Relaxed structures from a DFT study of Bi on Si's site at the stacking fault (4,1) on (0001) in SiC (P63mc); 4H polytype

They can include metastable forms, forms that only their symmetry keeps from distorting, and reference structures, such as a clean host or a free molecule. Many lattices were held, and may come from another functional. Learned potentials proposed many of the starting structures, and made any amorphous part.

A periodic cell with the fault and a point defect at one site (1 Bi, 108 C and 107 Si atoms, charge +1), relaxed in r2SCAN:
216
Lattice="9.2277 -5.3276 0 0 10.6552 0 0 0 22.6585" pbc="T T T"
C 3.076 -0.234 1.812
C 1.337 2.78 1.812
C 4.815 2.779 1.812
C 7.656 -2.654 1.887
C 0.01 0.005 1.887
C 6.143 0.005 1.887
C 9.202 0.023 1.887
C 7.724 2.674 1.887
C 3.077 5.316 1.887
C 6.178 5.35 1.887
C 1.531 7.956 1.887
C 4.622 7.956 1.887
Si 6.152 -3.553 2.52
Si 9.157 -3.551 2.52
Si 4.649 -0.951 2.52
Si 7.683 -0.885 2.518
Bi 3.076 1.775 2.533
Si 6.223 1.776 2.52
Si 7.697 4.443 2.518
Si 1.502 4.5 2.52
Si 4.651 4.499 2.52
Si 0 7.103 2.52
Si 3.076 7.095 2.518
Si 1.504 9.704 2.52
C 6.152 -3.553 4.408
C 1.539 -0.888 4.409
C 4.614 -0.888 4.409
C 7.69 -0.889 4.407
C 0.002 1.775 4.408
C 6.151 1.775 4.408
C 1.539 4.438 4.408
C 4.614 4.437 4.408
C 7.691 4.439 4.407
C 0.001 7.102 4.408
C 3.077 7.102 4.407
C 3.076 1.775 4.668
Si 6.156 -1.781 5.049
Si 7.695 0.885 5.049
Si 9.224 3.547 5.049
Si 1.537 6.22 5.049
Si 4.616 6.22 5.049
Si 7.685 6.213 5.049
Si 9.225 -1.775 5.05
Si 1.499 0.864 5.11
Si 4.653 0.864 5.11
Si 3.076 3.596 5.11
Si 6.155 3.552 5.05
Si 3.076 8.875 5.05
C 3.076 -1.775 6.939
C 6.153 -1.778 6.937
C 7.692 0.887 6.937
C 0.002 3.55 6.94
C 6.151 3.55 6.939
C 1.538 6.216 6.937
C 4.615 6.216 6.937
C 7.688 6.214 6.937
C -0.001 8.877 6.937
C 1.523 0.878 6.976
C 4.63 0.878 6.976
C 3.076 3.569 6.976
Si 6.152 -3.553 7.568
Si 9.218 -3.551 7.582
Si 4.618 -0.899 7.582
Si 7.69 -0.889 7.568
Si 3.076 1.775 7.582
Si 6.162 1.777 7.582
Si 1.532 4.447 7.582
Si 4.621 4.446 7.582
Si 7.69 4.439 7.568
Si 0 7.102 7.568
Si 3.076 7.102 7.568
Si 1.535 9.757 7.582
C 6.152 -3.552 9.45
C 7.689 -0.888 9.45
C 7.691 4.44 9.45
C 0 7.103 9.45
C 3.076 7.102 9.45
C 9.224 -3.55 9.458
C 4.614 -0.893 9.458
C 3.076 1.775 9.458
C 6.156 1.778 9.458
C 1.534 4.441 9.458
C 4.618 4.441 9.458
C 1.538 9.762 9.458
Si 7.687 -2.663 10.082
Si 0 -0.001 10.081
Si 3.076 -0.003 10.084
Si 6.152 -0.001 10.081
Si 9.225 0.001 10.082
Si 1.536 2.664 10.084
Si 4.616 2.664 10.084
Si 7.693 2.665 10.082
Si 3.076 5.327 10.081
Si 6.155 5.328 10.082
Si 1.538 7.988 10.082
Si 4.614 7.988 10.082
C 7.689 -2.663 11.964
C 0.001 0 11.963
C 3.076 0 11.965
C 6.152 0 11.963
C 9.227 0.001 11.964
C 1.538 2.664 11.965
C 4.614 2.664 11.965
C 7.691 2.665 11.964
C 3.076 5.327 11.963
C 6.154 5.328 11.964
C 1.538 7.99 11.964
C 4.614 7.99 11.964
Si 7.691 -4.439 12.588
Si 3.076 -1.777 12.588
Si 6.151 -1.776 12.588
Si 1.538 0.888 12.589
Si 4.614 0.888 12.589
Si 7.689 0.889 12.588
Si 0 3.552 12.588
Si 3.076 3.552 12.589
Si 6.153 3.552 12.588
Si 1.538 6.215 12.588
Si 4.615 6.215 12.588
Si 0.001 8.88 12.588
C 7.691 -4.439 14.472
C 3.076 -1.775 14.472
C 6.152 -1.775 14.472
C 1.538 0.889 14.473
C 4.614 0.888 14.473
C 7.689 0.889 14.472
C 0.001 3.552 14.473
C 3.076 3.552 14.473
C 6.152 3.552 14.472
C 1.538 6.216 14.472
C 4.614 6.215 14.472
C 0.001 8.88 14.472
Si 6.152 -3.551 15.097
Si 1.538 -0.887 15.1
Si 4.614 -0.887 15.1
Si 7.69 -0.888 15.097
Si 0 1.776 15.1
Si 3.076 1.776 15.1
Si 6.152 1.776 15.1
Si 1.538 4.44 15.1
Si 4.614 4.44 15.1
Si 7.69 4.44 15.097
Si 0 7.104 15.097
Si 3.076 7.104 15.097
C 6.152 -3.551 16.987
C 1.538 -0.887 16.992
C 4.615 -0.887 16.992
C 7.691 -0.888 16.988
C 0.001 1.776 16.992
C 3.076 1.777 16.992
C 6.152 1.776 16.992
C 1.539 4.44 16.992
C 4.614 4.44 16.992
C 7.689 4.44 16.988
C 0 7.104 16.987
C 3.076 7.105 16.988
Si 3.076 -1.776 17.613
Si 6.154 -1.776 17.61
Si 1.539 0.889 17.616
Si 4.613 0.889 17.616
Si 7.692 0.887 17.61
Si 0 3.553 17.613
Si 3.076 3.551 17.616
Si 6.153 3.553 17.613
Si 9.226 3.552 17.61
Si 1.539 6.219 17.61
Si 4.614 6.218 17.61
Si 7.688 6.215 17.61
C 3.076 -1.776 19.507
C 6.157 -1.777 19.503
C 1.538 0.888 19.514
C 4.614 0.888 19.514
C 7.694 0.885 19.503
C 0 3.552 19.507
C 3.076 3.552 19.514
C 6.152 3.552 19.507
C 9.223 3.55 19.503
C 1.539 6.221 19.503
C 4.613 6.221 19.503
C 7.686 6.213 19.503
Si 6.152 -3.551 20.122
Si 9.219 -3.554 20.116
Si 4.621 -0.894 20.116
Si 7.691 -0.888 20.125
Si 3.076 1.776 20.134
Si 6.161 1.773 20.116
Si 1.537 4.449 20.116
Si 4.616 4.449 20.116
Si 7.689 4.439 20.125
Si 0 7.104 20.122
Si 3.076 7.105 20.125
Si 1.532 9.762 20.116
C 6.152 -3.552 22.013
C 9.212 -3.556 22.002
C 4.626 -0.9 22.002
C 7.689 -0.888 22.02
C 6.168 1.771 22.002
C 7.691 4.44 22.02
C 1.534 4.456 22.002
C 4.619 4.455 22.002
C 0 7.103 22.013
C 3.076 7.102 22.02
C 1.527 9.755 22.002
C 3.076 1.776 22.057
Si 7.68 -2.662 22.644
Si 0 0 22.641
Si 3.076 -0.048 22.593
Si 6.152 0 22.641
Si 9.221 0.008 22.644
Si 1.497 2.687 22.593
Si 4.655 2.687 22.594
Si 7.701 2.666 22.644
Si 3.077 5.328 22.641
Si 6.16 5.335 22.644
Si 1.535 7.981 22.644
Si 4.618 7.981 22.644

A periodic cell with the fault and a point defect at one site (1 Bi, 108 C and 107 Si atoms, charge +1), relaxed in r2SCAN:
216
Lattice="9.2277 -5.3276 0 0 10.6552 0 0 0 22.6585" pbc="T T T"
Si 4.625 -2.67 0.003
Si 7.662 -2.599 0
Bi 0 -0.001 0.004
Si 3.147 -0.008 0
Si 6.152 -0.001 0
Si 7.648 2.606 0
Si 1.567 2.728 0
Si 4.604 2.657 0.003
Si 0 5.339 0.003
Si 3.076 5.327 0
Si 6.081 5.32 0
Si 1.581 7.933 0
C 4.618 -2.666 1.895
C 7.695 -2.663 1.894
C 3.075 -0.004 1.894
C 6.153 0 1.896
C 1.535 2.664 1.894
C 4.612 2.662 1.896
C 7.688 2.666 1.894
C 0.001 5.331 1.895
C 3.077 5.327 1.896
C 6.154 5.323 1.894
C 1.542 7.994 1.894
C 0.001 0 2.149
Si 6.153 -3.552 2.528
Si 4.62 -0.893 2.53
Si 7.692 -0.881 2.53
Si 3.076 1.775 2.528
Si 6.146 1.773 2.53
Si 1.538 4.446 2.53
Si 4.609 4.435 2.53
Si 0.001 7.104 2.528
Si 3.083 7.1 2.53
Si 1.578 -0.911 2.591
Si 0.001 1.821 2.591
Si 7.651 4.417 2.591
C 6.154 -3.553 4.411
C 4.616 -0.89 4.412
C 7.692 -0.886 4.412
C 3.074 1.774 4.411
C 6.15 1.775 4.412
C 1.537 4.442 4.412
C 4.613 4.437 4.412
C 0.001 7.106 4.411
C 3.079 7.103 4.412
C 1.553 -0.897 4.451
C 0 1.793 4.451
C 7.675 4.431 4.451
Si 6.155 -1.776 5.048
Si 4.614 0.885 5.048
Si 7.689 0.89 5.048
Si 3.074 3.552 5.048
Si 1.54 6.217 5.048
Si 4.615 6.213 5.048
Si 7.685 -4.437 5.064
Si 3.089 -1.783 5.067
Si 1.543 0.89 5.064
Si 6.14 3.544 5.067
Si 0.001 3.566 5.067
Si 0.001 8.874 5.064
C 7.689 -4.439 6.945
C 3.082 -1.779 6.947
C 6.154 -1.776 6.936
C 1.539 0.888 6.945
C 4.613 0.886 6.936
C 7.689 0.889 6.936
C 6.146 3.548 6.947
C 0 3.558 6.947
C 3.074 3.551 6.936
C 1.539 6.217 6.936
C 4.615 6.214 6.936
C 0 8.878 6.945
Si 6.15 -3.551 7.566
Si 1.54 -0.889 7.568
Si 4.617 -0.888 7.567
Si 7.689 -0.885 7.567
Si 0 1.778 7.568
Si 3.077 1.776 7.566
Si 6.15 1.773 7.567
Si 1.539 4.442 7.567
Si 4.611 4.439 7.567
Si 7.687 4.438 7.568
Si 0 7.102 7.566
Si 3.078 7.101 7.567
C 6.15 -3.551 9.448
C 1.538 -0.888 9.449
C 4.614 -0.887 9.449
C 7.688 -0.887 9.449
C -0.001 1.776 9.449
C 3.076 1.776 9.448
C 6.151 1.775 9.449
C 1.538 4.44 9.449
C 4.612 4.44 9.449
C 7.689 4.439 9.449
C 0 7.103 9.448
C 3.075 7.102 9.449
Si 4.613 -2.664 10.073
Si 7.689 -2.664 10.073
Si -0.001 0 10.074
Si 3.076 0 10.073
Si 6.151 0 10.075
Si 1.538 2.664 10.073
Si 4.614 2.664 10.073
Si 7.689 2.663 10.073
Si -0.001 5.327 10.073
Si 3.075 5.328 10.075
Si 6.151 5.328 10.073
Si 1.537 7.991 10.073
C 4.613 -2.664 11.958
C 7.689 -2.664 11.958
C -0.001 0 11.959
C 3.075 0 11.958
C 6.151 0 11.959
C 1.537 2.663 11.958
C 4.613 2.664 11.958
C 7.689 2.664 11.958
C -0.001 5.327 11.958
C 3.075 5.328 11.959
C 6.151 5.328 11.958
C 1.537 7.992 11.958
Si 7.689 -4.44 12.58
Si 3.075 -1.776 12.58
Si 6.151 -1.776 12.579
Si 1.537 0.888 12.58
Si 4.613 0.888 12.579
Si 7.689 0.888 12.579
Si -0.001 3.552 12.58
Si 3.075 3.551 12.579
Si 6.151 3.552 12.58
Si 1.537 6.216 12.579
Si 4.613 6.216 12.579
Si -0.001 8.879 12.58
C 7.689 -4.44 14.469
C 3.076 -1.776 14.468
C 6.152 -1.777 14.465
C 1.537 0.888 14.469
C 4.612 0.888 14.465
C 7.69 0.888 14.465
C -0.001 3.552 14.468
C 3.075 3.551 14.465
C 6.151 3.551 14.468
C 1.537 6.216 14.465
C 4.614 6.215 14.465
C -0.001 8.879 14.469
Si 6.151 -3.552 15.091
Si 1.538 -0.888 15.092
Si 4.615 -0.888 15.089
Si 7.688 -0.887 15.089
Si -0.001 1.776 15.091
Si 3.075 1.776 15.091
Si 6.15 1.773 15.089
Si 1.539 4.441 15.089
Si 4.611 4.44 15.089
Si 7.688 4.439 15.092
Si -0.001 7.103 15.091
Si 3.076 7.101 15.089
C 6.152 -3.552 16.987
C 1.541 -0.89 16.989
C 4.619 -0.888 16.981
C 7.687 -0.884 16.981
C 0 1.779 16.989
C 3.076 1.776 16.987
C 6.149 1.771 16.981
C 1.54 4.444 16.981
C 4.608 4.439 16.981
C 7.687 4.438 16.989
C 0 7.103 16.987
C 3.078 7.098 16.981
Si 7.688 -4.439 17.605
Si 3.088 -1.784 17.593
Si 6.155 -1.776 17.609
Si 1.539 0.888 17.605
Si 4.612 0.885 17.609
Si 7.688 0.89 17.609
Si 6.139 3.544 17.593
Si 0 3.566 17.593
Si 3.072 3.552 17.609
Si 1.539 6.218 17.609
Si 4.615 6.212 17.609
Si 0 8.877 17.604
C 7.691 -4.441 19.51
C 3.103 -1.792 19.48
C 6.16 -1.778 19.508
C 1.537 0.887 19.51
C 4.608 0.881 19.508
C 7.687 0.896 19.508
C 3.068 3.55 19.508
C 6.125 3.536 19.48
C 0 3.582 19.48
C 1.541 6.223 19.508
C 4.62 6.209 19.508
C 0 8.881 19.51
Si 6.153 -3.553 20.13
Si 1.575 -0.91 20.067
Si 4.625 -0.894 20.125
Si 7.689 -0.876 20.125
Si 0 1.818 20.067
Si 3.075 1.775 20.13
Si 6.141 1.768 20.125
Si 4.603 4.434 20.125
Si 7.653 4.418 20.067
Si 1.539 4.452 20.125
Si 0 7.104 20.13
Si 3.086 7.096 20.125
C 1.743 -1.006 21.936
C 0.001 2.011 21.937
C 7.486 4.321 21.936
C 6.163 -3.558 22.027
C 4.649 -0.903 22.019
C 7.686 -0.851 22.019
C 3.065 1.769 22.027
C 6.122 1.752 22.019
C 4.579 4.424 22.019
C 1.543 4.477 22.019
C 0 7.116 22.027
C 3.107 7.08 22.019
